Relaxed structures from a DFT study of interstitial H near the interface of amorphous ZrO2 on amorphous Al2O3

They can include metastable forms and reference structures, such as a clean host or a free molecule. Learned potentials proposed many of the starting structures, and made any amorphous part.

A periodic cell (Al52HO158Zr40, charge +1), relaxed in r2SCAN:
251
Lattice="11 0 0 0 11 0 0 0 23.5601" pbc="T T T"
O 0.698 4.519 0.131
Zr 0.015 6.557 0.196
Zr 4.605 2.254 0.435
Zr 1.097 9.473 0.364
O 2.298 0.15 0.534
O 9.588 3.096 0.519
O 3.812 5.379 0.525
O 6.986 7.207 0.545
Zr 8.093 1.798 0.821
O 9.948 8.219 1.045
Zr 4.432 9.998 1.044
Zr 7.963 8.877 1.057
O 4.328 7.748 1.442
O 8.519 10.926 1.421
O 1.414 7.61 1.463
O 0.827 1.934 1.642
O 7.434 4.963 1.6
O 6.242 9.784 1.792
Zr 5.379 5.768 1.921
O 4.302 1.052 1.997
O 4.989 3.653 2.04
O 10.184 5.795 2.128
Zr 10.968 3.781 2.159
O 0.624 9.917 2.333
O 6.922 1.613 2.607
O 3.219 9.838 2.675
Zr 2.027 0.6 2.751
O 1.614 4.305 3.041
Zr 10.656 8.097 3.006
O 8.475 8.949 3.12
Zr 2.951 7.897 3.262
Zr 8.332 5.352 3.384
O 3.932 6.125 3.396
O 6.667 6.691 3.409
Zr 7.418 10.768 3.409
Zr 5.155 2.363 3.61
O 9.483 3.572 3.593
O 1.225 7.034 4.008
O 3.269 1.593 4.114
O 6.961 3.955 4.233
O 9.009 0.737 4.258
O 9.412 6.978 4.384
O 0.946 0.769 4.466
O 6.09 9.607 4.516
Zr 2.638 4.962 4.578
O 4.407 3.915 4.726
Zr 7.491 7.95 4.909
O 10.952 9.005 4.917
Zr 8.333 2.519 5.073
O 3.447 8.425 5.137
O 6.433 1.546 5.234
Zr 10.401 10.835 5.536
O 1.8 3.393 5.647
O 8.531 9.613 5.7
O 7.543 6.011 5.765
Zr 2.328 1.407 5.971
Zr 5.848 4.748 5.961
Zr 0.014 7.167 5.981
O 1.688 5.908 6.193
Zr 4.779 9.475 6.16
O 4.15 0.444 6.304
O 10.021 2.002 6.295
O 10.269 5.197 6.279
O 4.269 5.991 6.512
O 6.51 8.312 6.717
O 7.658 3.57 6.77
O 1.294 10.866 6.773
O 4.897 3.346 7.242
Zr 0.797 4.141 7.254
O 1.129 8.107 7.431
Zr 5.767 1.46 7.45
Zr 8.629 5.289 7.52
O 7.805 0.859 7.637
Zr 7.829 9.735 7.601
O 9.945 10.496 7.611
Zr 2.917 6.921 7.704
O 9.418 7.324 7.671
O 1.603 2.334 7.928
O 5.84 10.404 7.931
H 6.179 6.468 8.044
O 3.778 8.776 7.979
O 6.418 5.526 8.063
Zr 9.595 1.632 8.271
O 10.049 3.764 8.425
Zr 0.772 9.879 8.465
O 1.583 5.485 8.582
O 4.011 1.05 8.9
Zr 5.008 4.219 9.109
O 6.186 2.476 9.251
O 0.049 0.771 9.547
O 4.135 6.117 9.453
O 8.418 9.306 9.502
Zr 4.339 10.084 9.549
O 8.631 5.599 9.565
Zr 2.252 1.77 9.81
O 3.203 3.689 9.816
O 2.221 10.461 9.825
Zr 9.505 7.472 9.905
O 8.955 2.196 10.131
O 0.084 8.747 10.061
O 5.81 8.513 10.157
O 2.303 7.459 10.325
Zr 9.612 4.072 10.642
Zr 2.063 5.409 10.562
O 0.82 3.723 10.65
O 5.87 10.978 10.681
Zr 5.659 1.905 11.146
O 5.583 4.068 11.114
O 10.713 6.091 11.092
Zr 4.498 7.318 11.128
Zr 7.314 9.633 11.205
Zr 10.2 0.872 11.491
O 3.728 1.617 11.463
O 3.711 9.176 11.472
O 8.484 7.86 11.6
Zr 1.587 8.996 11.611
O 1.309 1.452 11.784
O 8.227 0.37 11.948
O 8.254 4.485 12.151
O 3.269 5.934 12.216
O 6.195 6.592 12.224
O 10.192 2.752 12.296
Al 6.531 4.856 12.309
O 10.957 10.126 12.317
Al 0.904 3.19 12.383
Al 2.764 1.243 12.935
Al 10.798 6.311 12.883
O 6.489 2.135 12.972
O 1.158 7.487 13.035
Al 7.586 7.369 13.132
O 0.728 4.818 13.197
O 6.998 9.123 13.176
O 2.129 10.483 13.415
Al 8.125 1.359 13.545
O 2.244 2.921 13.558
O 9.135 6.333 13.692
O 4.268 0.657 13.836
Al 2.774 6.601 13.827
O 9.83 0.763 13.87
O 6.635 4.646 14.067
O 3.584 8.201 14.127
Al 0.333 10.696 14.083
Al 8.422 4.577 14.165
Al 5.637 1.545 14.436
Al 3.603 10.027 14.441
O 8.658 2.845 14.477
O 7.044 0.478 14.74
O 4.397 5.879 14.668
Al 1.547 4.099 14.854
O 6.796 7.34 14.91
Al 6.87 9.706 14.853
O 0.869 1.217 15.082
Al 10.235 2.144 15.104
Al 4.93 7.55 15.189
Al 5.41 4.63 15.323
O 1.96 5.845 15.266
O 5.197 9.506 15.444
O 10.826 9.658 15.414
O 10.842 3.861 15.484
O 5.226 2.832 15.584
O 8.238 9.192 15.845
O 8.432 5.228 15.977
O 3.066 10.8 15.964
Al 8.212 7.325 16.096
Al 2.19 1.342 16.24
O 2.393 3.2 16.184
O 9.986 7.095 16.392
O 9.651 1.241 16.514
Al 10.244 5.204 16.621
Al 9.326 10.439 16.557
Al 0.057 8.47 16.7
O 4.319 7.372 16.849
Al 2.256 6.264 17.009
O 5.847 4.906 17.074
Al 4.337 10.313 17.194
Al 5.497 2.42 17.355
O 1.627 7.934 17.356
O 5.291 0.744 17.467
Al 7.636 4.681 17.519
O 7.241 2.867 17.558
O 0.706 5.525 17.565
O 7.357 7.161 17.676
O 8.02 0.002 17.81
Al 8.516 1.681 17.758
O 10.342 9.704 17.832
O 2.449 1.55 17.95
Al 2.508 3.394 17.978
Al 5.612 7.63 17.998
O 9.559 4.382 18.113
O 3.172 5.189 18.094
O 5.531 9.353 18.203
O 2.968 10.082 18.414
O 4.375 3.167 18.591
Al 4.88 4.985 18.638
Al 2.12 8.67 18.894
Al 6.878 10.258 18.883
O 1.129 3.561 19.146
Al 0.117 5.072 19.241
O 9.13 2.06 19.339
O 7.596 5.131 19.269
O 5.301 6.592 19.358
Al 10.663 10.38 19.44
Al 2.645 0.52 19.459
Al 8.013 6.972 19.451
O 9.743 6.854 19.66
O 7.661 8.862 19.679
O 0.821 0.638 19.755
Al 8.783 3.84 19.782
O 0.666 8.993 19.864
O 1.098 6.233 20.237
O 3.026 7.922 20.187
O 6.669 0.432 20.274
Al 0.941 2.317 20.39
O 5.305 4.433 20.445
O 2.699 2.016 20.486
Al 3.93 3.225 20.593
Al 10.992 7.563 20.631
O 9.415 10.782 20.595
Al 8.235 1.278 20.719
O 10.217 4.249 20.75
O 3.707 10.656 20.78
O 7.795 3.032 21.048
Al 2.672 6.317 21.033
Al 5.739 6.074 21.14
O 7.267 6.98 21.17
O 2.948 4.543 21.375
Al 7.219 8.717 21.378
Al 3.938 8.913 21.371
Al 5.247 0.302 21.45
O 5.021 2.23 21.608
O 5.634 9.38 21.686
Al 6.342 3.459 21.84
O 4.355 6.952 21.916
O 0.395 2.41 22.099
O 0.065 8.079 22.339
Al 9.467 10.624 22.347
O 8.408 1.013 22.503
Al 10.307 3.864 22.553
O 6.385 5.069 22.56
O 8.34 9.288 22.61
O 1.994 6.402 22.75
O 9.381 5.514 22.96
Al 2.475 4.555 23.144
O 3.117 8.899 23.06
O 0.009 10.952 23.085
O 5.09 0.358 23.238
Al 1.235 1.534 23.471
O 6.544 2.721 23.516
O 2.726 2.781 23.452
Al 7.712 5.699 23.525
Al 3.482 7.1 23.542

A periodic cell (Al52HO158Zr40, charge -1), relaxed in r2SCAN:
251
Lattice="11 0 0 0 11 0 0 0 23.5601" pbc="T T T"
Al 3.284 7.131 0.116
O 0.716 4.492 0.151
Zr 0.035 6.54 0.189
Zr 1.122 9.46 0.341
Zr 4.64 2.201 0.387
O 9.601 3.088 0.517
O 7.087 7.246 0.502
O 2.349 0.125 0.58
O 3.741 5.401 0.565
Zr 8.14 1.762 0.8
O 8.846 10.866 0.942
O 10.077 8.254 1.048
Zr 8.027 8.932 1.056
Zr 4.502 9.964 1.095
O 1.68 7.553 1.287
O 4.402 7.765 1.443
O 0.865 1.921 1.646
O 7.438 4.967 1.57
O 6.368 9.887 1.82
Zr 5.369 5.761 1.871
O 4.37 1.015 1.975
O 5.018 3.61 1.97
O 10.213 5.82 2.109
Zr 0.045 3.787 2.165
O 0.739 9.839 2.352
O 7.025 1.486 2.549
Zr 2.084 0.57 2.764
O 3.333 9.822 2.775
Zr 10.637 8.116 3.041
O 1.65 4.313 3.07
O 8.504 9.001 3.108
Zr 2.997 7.89 3.341
Zr 8.32 5.32 3.364
O 3.966 6.104 3.387
O 6.668 6.687 3.35
Zr 5.232 2.302 3.53
O 9.531 3.594 3.58
Zr 7.351 10.728 3.684
O 1.224 7.128 3.905
O 9.114 0.736 4.119
O 3.353 1.509 4.114
O 6.965 3.856 4.157
O 9.383 6.958 4.355
O 1.002 0.745 4.456
O 5.957 9.435 4.534
Zr 2.748 4.904 4.649
O 4.455 3.782 4.659
Zr 7.472 7.892 4.874
Zr 8.397 2.478 4.982
O 10.854 8.978 4.955
O 6.55 1.316 5.071
O 3.371 8.216 5.35
Zr 10.419 10.85 5.521
O 1.828 3.354 5.648
O 7.527 5.925 5.646
O 8.393 9.792 5.566
Zr 5.863 4.639 5.948
Zr 2.406 1.385 5.98
Zr 10.898 7.12 6.009
O 1.591 5.899 6.086
O 10.017 1.933 6.268
O 10.194 5.156 6.284
Zr 4.792 9.312 6.333
O 4.181 0.379 6.37
O 4.091 5.653 6.359
O 7.718 3.445 6.668
O 6.667 8.281 6.696
O 1.292 10.902 6.756
O 4.894 3.184 7.186
Zr 0.77 4.136 7.219
H 4.711 7.656 7.35
O 1.035 8.046 7.392
Zr 5.728 1.352 7.547
Zr 8.498 5.247 7.521
Zr 2.939 7.013 7.47
O 9.336 7.336 7.601
Zr 7.894 9.688 7.58
O 9.98 10.427 7.57
O 7.776 0.782 7.711
O 1.607 2.336 7.933
O 6.424 5.298 7.92
O 5.813 10.25 8.016
O 3.216 9.145 8.087
Zr 9.6 1.575 8.255
O 10.032 3.729 8.418
Zr 1.018 9.82 8.437
O 1.574 5.501 8.488
O 4.028 1.046 8.991
Zr 5.074 4.268 8.997
O 6.187 2.47 9.249
O 4.087 6.13 9.415
O 0.061 0.766 9.526
O 8.624 5.609 9.546
O 8.409 9.306 9.517
Zr 4.262 10.092 9.665
Zr 2.206 1.826 9.842
O 3.225 3.68 9.754
Zr 9.508 7.491 9.889
O 0.1 8.761 10.005
O 2.193 10.536 10.041
O 8.954 2.168 10.106
O 5.744 8.541 10.189
Zr 2.123 5.393 10.43
O 2.283 7.458 10.4
Zr 9.605 4.062 10.601
O 0.851 3.727 10.652
O 5.828 0.009 10.778
Zr 5.56 1.959 11.111
O 5.582 4.123 11.05
O 10.679 6.09 11.083
Zr 4.461 7.284 11.119
Zr 7.283 9.642 11.192
Zr 10.196 0.857 11.457
O 3.652 1.688 11.513
O 8.476 7.86 11.585
Zr 1.56 8.992 11.627
O 3.693 9.139 11.562
O 1.248 1.467 11.827
O 8.235 0.352 11.942
O 8.245 4.495 12.126
O 3.235 5.898 12.216
O 6.18 6.602 12.219
O 10.153 2.759 12.251
Al 6.525 4.871 12.27
O 10.913 10.101 12.329
Al 0.861 3.215 12.394
O 6.455 2.132 12.929
Al 10.774 6.304 12.867
Al 2.702 1.253 12.966
Al 7.574 7.374 13.114
O 1.123 7.473 13.075
O 6.998 9.121 13.173
O 0.637 4.801 13.251
O 2.087 10.481 13.427
Al 8.108 1.362 13.506
O 2.197 2.935 13.58
O 9.105 6.343 13.689
Al 2.731 6.59 13.813
O 4.218 0.661 13.853
O 9.815 0.771 13.865
O 6.621 4.647 14.034
Al 8.407 4.578 14.125
Al 0.295 10.684 14.081
O 3.534 8.189 14.164
Al 5.612 1.543 14.4
Al 3.564 10.015 14.435
O 8.641 2.847 14.452
O 7.021 0.482 14.707
O 4.381 5.878 14.664
Al 6.855 9.709 14.841
Al 1.515 4.086 14.873
O 6.772 7.335 14.906
O 0.848 1.201 15.093
Al 10.211 2.132 15.099
Al 4.904 7.544 15.185
Al 5.403 4.632 15.295
O 1.952 5.821 15.274
O 5.179 9.501 15.43
O 10.798 9.657 15.437
O 5.218 2.84 15.547
O 10.824 3.827 15.522
O 8.218 9.187 15.84
O 8.421 5.219 15.96
O 3.025 10.762 15.968
Al 8.193 7.316 16.08
Al 2.171 1.316 16.248
O 2.38 3.175 16.193
O 9.966 7.089 16.403
O 9.619 1.22 16.497
Al 10.23 5.191 16.619
Al 9.318 10.419 16.565
Al 0.038 8.465 16.725
O 4.306 7.368 16.854
Al 2.247 6.249 17.01
O 5.833 4.889 17.057
Al 4.328 10.296 17.173
Al 5.482 2.419 17.316
O 5.254 0.748 17.387
O 1.611 7.919 17.36
O 7.23 2.848 17.53
Al 7.622 4.658 17.489
O 0.696 5.508 17.56
Al 8.494 1.657 17.743
O 7.34 7.152 17.662
O 7.998 10.981 17.804
O 10.322 9.701 17.864
O 2.445 1.525 17.956
Al 2.508 3.37 17.982
Al 5.601 7.622 17.998
O 9.556 4.358 18.099
O 3.17 5.169 18.089
O 5.537 9.35 18.189
O 2.973 10.058 18.412
O 4.382 3.151 18.585
Al 4.882 4.972 18.637
Al 2.115 8.653 18.898
Al 6.898 10.207 18.893
O 1.129 3.538 19.147
Al 0.115 5.049 19.236
O 7.588 5.114 19.226
O 9.144 2.032 19.305
O 5.29 6.581 19.357
Al 8.008 6.933 19.436
Al 2.647 0.486 19.466
Al 10.639 10.362 19.506
Al 8.78 3.819 19.749
O 9.742 6.813 19.657
O 7.683 8.816 19.667
O 0.825 0.613 19.764
O 0.66 8.967 19.864
O 6.667 0.402 20.243
O 1.11 6.212 20.202
O 3.028 7.902 20.177
Al 0.953 2.292 20.393
O 5.305 4.425 20.447
O 2.713 1.99 20.477
Al 3.945 3.198 20.588
Al 10.996 7.53 20.626
Al 8.246 1.25 20.679
O 10.205 4.218 20.74
O 9.42 10.777 20.681
O 3.709 10.619 20.781
O 7.744 3.021 20.949
Al 2.683 6.294 21.028
Al 5.7 6.07 21.169
O 7.258 6.93 21.152
Al 5.262 0.246 21.431
O 2.962 4.509 21.361
Al 7.247 8.669 21.374
Al 3.949 8.854 21.392
O 5.032 2.2 21.606
O 5.654 9.335 21.635
Al 6.355 3.445 21.836
O 4.313 6.936 21.944
O 0.433 2.422 22.103
O 0.081 8.04 22.327
O 8.381 1.112 22.432
Al 9.411 10.69 22.544
Al 10.324 3.844 22.556
O 6.368 5.058 22.582
O 8.364 9.24 22.569
O 1.952 6.335 22.686
O 9.405 5.498 22.94
O 0.114 10.964 23.004
Al 2.481 4.53 23.131
O 3.121 8.909 23.057
O 5.12 0.289 23.22
O 2.758 2.756 23.438
Al 1.262 1.498 23.471
O 6.574 2.699 23.497
Al 7.732 5.71 23.5

A periodic cell (Al52HO158Zr40, charge -1), relaxed in r2SCAN:
251
Lattice="11 0 0 0 11 0 0 0 23.5601" pbc="T T T"
Al 7.689 5.684 0.031
O 0.652 4.492 0.095
Al 3.242 7.123 0.071
Zr 10.99 6.546 0.15
Zr 1.101 9.449 0.407
Zr 4.599 2.316 0.469
O 9.559 3.073 0.502
O 3.697 5.399 0.537
O 2.289 0.147 0.564
O 7.049 7.231 0.593
Zr 8.075 1.756 0.844
Zr 4.497 9.98 0.989
O 10.085 8.287 1.066
Zr 8.017 8.922 1.102
O 1.654 7.502 1.23
O 4.37 7.797 1.355
O 8.596 10.921 1.414
O 0.797 1.898 1.66
O 7.402 4.974 1.664
O 6.3 9.836 1.801
Zr 5.299 5.871 1.916
O 4.303 1.148 2.006
O 4.993 3.73 2.05
Zr 10.895 3.762 2.104
O 10.209 5.849 2.103
O 0.874 9.663 2.451
O 6.913 1.611 2.593
O 3.383 9.93 2.628
Zr 2.163 0.643 2.76
O 1.598 4.251 2.866
Zr 10.581 7.963 3.077
O 8.483 8.903 3.136
Zr 2.846 8.046 3.229
O 3.807 6.26 3.324
Zr 8.212 5.283 3.497
O 6.551 6.636 3.494
Zr 7.368 10.781 3.548
O 9.454 3.573 3.591
Zr 5.215 2.505 3.667
O 1.197 6.938 3.937
O 3.357 1.681 4.146
O 9.102 0.715 4.157
O 1.062 0.681 4.442
O 6.908 3.858 4.367
Zr 2.485 5.004 4.416
O 9.362 6.89 4.401
O 6.053 9.459 4.519
O 4.329 4.15 4.678
Zr 7.506 7.935 4.923
O 3.224 8.736 5.019
O 10.901 8.894 4.975
O 6.552 1.32 5.102
Zr 8.392 2.439 5.076
Zr 10.447 10.81 5.51
O 1.764 3.392 5.551
O 8.477 9.715 5.613
O 7.568 5.891 5.713
Zr 2.378 1.385 5.978
Zr 5.623 5.105 6.003
Zr 0.026 7.143 6.111
O 10.167 1.85 6.226
O 1.791 5.91 6.194
Zr 4.75 9.227 6.207
O 4.158 0.316 6.289
O 10.326 5.181 6.304
O 4.51 6.796 6.269
O 6.665 8.257 6.735
O 1.321 10.84 6.771
O 8.125 3.285 6.891
O 5.087 3.207 6.967
Zr 0.883 4.143 7.238
Zr 5.72 1.34 7.382
H 3.795 4.974 7.495
Zr 8.565 5.202 7.51
O 1.184 8.068 7.495
O 7.769 0.792 7.599
Zr 7.858 9.702 7.587
O 9.951 10.453 7.581
O 9.461 7.313 7.652
Zr 3.012 6.831 7.751
O 1.739 2.336 7.863
O 6.451 5.259 7.922
O 5.839 10.278 7.938
O 3.739 8.753 8.056
Zr 9.499 1.713 8.171
Zr 0.775 9.869 8.446
O 10.187 3.748 8.463
O 1.528 5.512 8.621
O 3.994 0.992 8.877
Zr 5.052 4.192 8.926
O 6.124 2.406 9.165
O 0.045 0.838 9.472
O 8.63 5.565 9.541
O 4.155 6.088 9.53
O 8.431 9.285 9.508
Zr 4.34 10.058 9.57
Zr 2.25 1.756 9.784
O 3.228 3.632 9.796
Zr 9.507 7.439 9.902
O 2.194 10.441 9.855
O 8.908 2.215 10.087
O 0.084 8.726 10.057
O 5.804 8.509 10.218
O 2.321 7.415 10.4
Zr 2.157 5.329 10.533
Zr 9.639 4.056 10.611
O 0.849 3.718 10.684
O 5.888 10.987 10.679
O 5.637 4.069 11.017
Zr 5.619 1.932 11.069
O 10.668 6.079 11.113
Zr 4.496 7.299 11.166
Zr 7.318 9.622 11.19
Zr 10.213 0.843 11.403
O 3.706 1.582 11.448
O 3.701 9.174 11.502
O 8.475 7.838 11.596
Zr 1.586 8.97 11.59
O 1.29 1.427 11.777
O 8.265 0.346 11.928
O 8.277 4.487 12.154
O 6.194 6.569 12.242
O 10.169 2.7 12.254
Al 6.546 4.834 12.256
O 3.269 5.89 12.262
O 10.946 10.118 12.305
Al 0.877 3.159 12.39
Al 2.747 1.218 12.916
O 6.49 2.119 12.909
Al 10.789 6.289 12.885
Al 7.584 7.357 13.126
O 1.148 7.462 13.066
O 0.661 4.77 13.24
O 7.002 9.108 13.178
O 2.114 10.475 13.423
Al 8.139 1.355 13.495
O 2.225 2.895 13.557
O 9.124 6.336 13.712
O 4.258 0.652 13.828
Al 2.752 6.598 13.832
O 9.811 0.74 13.902
O 6.623 4.623 14.033
Al 8.412 4.567 14.125
O 3.579 8.194 14.142
Al 0.311 10.685 14.065
Al 5.641 1.551 14.378
Al 3.595 10.023 14.43
O 8.657 2.839 14.457
O 7.04 0.485 14.708
O 4.39 5.877 14.698
Al 6.868 9.716 14.838
Al 1.525 4.077 14.852
O 6.784 7.321 14.919
O 0.854 1.2 15.097
Al 10.217 2.119 15.111
Al 4.927 7.543 15.197
Al 5.417 4.623 15.303
O 1.951 5.82 15.265
O 5.199 9.507 15.445
O 10.816 9.645 15.41
O 10.835 3.821 15.518
O 5.232 2.823 15.556
O 8.226 9.188 15.841
O 8.421 5.208 15.973
O 3.065 10.79 15.956
Al 8.197 7.317 16.095
Al 2.19 1.33 16.231
O 2.398 3.187 16.179
O 9.97 7.081 16.401
O 9.637 1.23 16.532
Al 9.322 10.429 16.548
Al 10.229 5.183 16.613
Al 0.045 8.456 16.693
O 4.311 7.384 16.86
Al 2.248 6.243 17.001
O 5.844 4.889 17.066
Al 4.343 10.305 17.177
Al 5.49 2.417 17.328
O 1.614 7.913 17.34
O 5.276 0.746 17.463
O 7.235 2.849 17.544
Al 7.632 4.657 17.507
O 0.703 5.492 17.543
O 7.342 7.171 17.682
Al 8.496 1.658 17.768
O 10.334 9.694 17.828
O 8.01 10.979 17.82
O 2.463 1.537 17.942
Al 2.516 3.379 17.972
Al 5.601 7.636 18.009
O 9.56 4.366 18.115
O 3.176 5.177 18.089
O 5.529 9.358 18.21
O 2.963 10.066 18.392
O 4.387 3.165 18.593
Al 4.891 4.984 18.642
Al 2.119 8.653 18.874
Al 6.877 10.243 18.908
O 1.134 3.529 19.141
Al 0.125 5.034 19.216
O 9.1 2.058 19.345
O 7.585 5.114 19.25
Al 2.664 0.497 19.447
O 5.297 6.59 19.364
Al 10.666 10.367 19.439
Al 7.974 6.959 19.465
O 0.834 0.62 19.744
O 9.704 6.859 19.655
O 7.629 8.849 19.719
Al 8.779 3.841 19.784
O 0.667 8.978 19.845
O 1.103 6.236 20.145
O 3.035 7.912 20.153
O 6.668 0.423 20.287
Al 0.966 2.289 20.395
O 2.72 1.99 20.477
O 5.317 4.441 20.459
Al 3.949 3.211 20.579
Al 10.982 7.541 20.595
O 9.424 10.781 20.594
Al 8.23 1.276 20.737
O 10.221 4.256 20.736
O 3.732 10.631 20.756
Al 2.667 6.301 20.991
O 7.816 3.049 21.081
Al 5.684 6.082 21.195
O 7.228 6.958 21.184
O 2.945 4.516 21.333
Al 7.203 8.693 21.426
Al 3.928 8.874 21.386
Al 5.24 0.31 21.462
O 5.044 2.232 21.585
O 5.621 9.368 21.76
Al 6.348 3.47 21.864
O 4.284 6.949 21.934
O 0.378 2.382 22.087
O 0 8.047 22.296
Al 9.473 10.609 22.352
O 8.395 0.987 22.504
Al 10.276 3.843 22.534
O 6.34 5.078 22.618
O 1.904 6.336 22.631
O 8.355 9.269 22.621
O 9.336 5.483 22.961
O 3.044 8.92 23.015
Al 2.432 4.542 23.107
O 0.013 10.931 23.097
O 5.09 0.409 23.239
O 2.704 2.771 23.437
Al 1.216 1.511 23.491
O 6.549 2.724 23.523
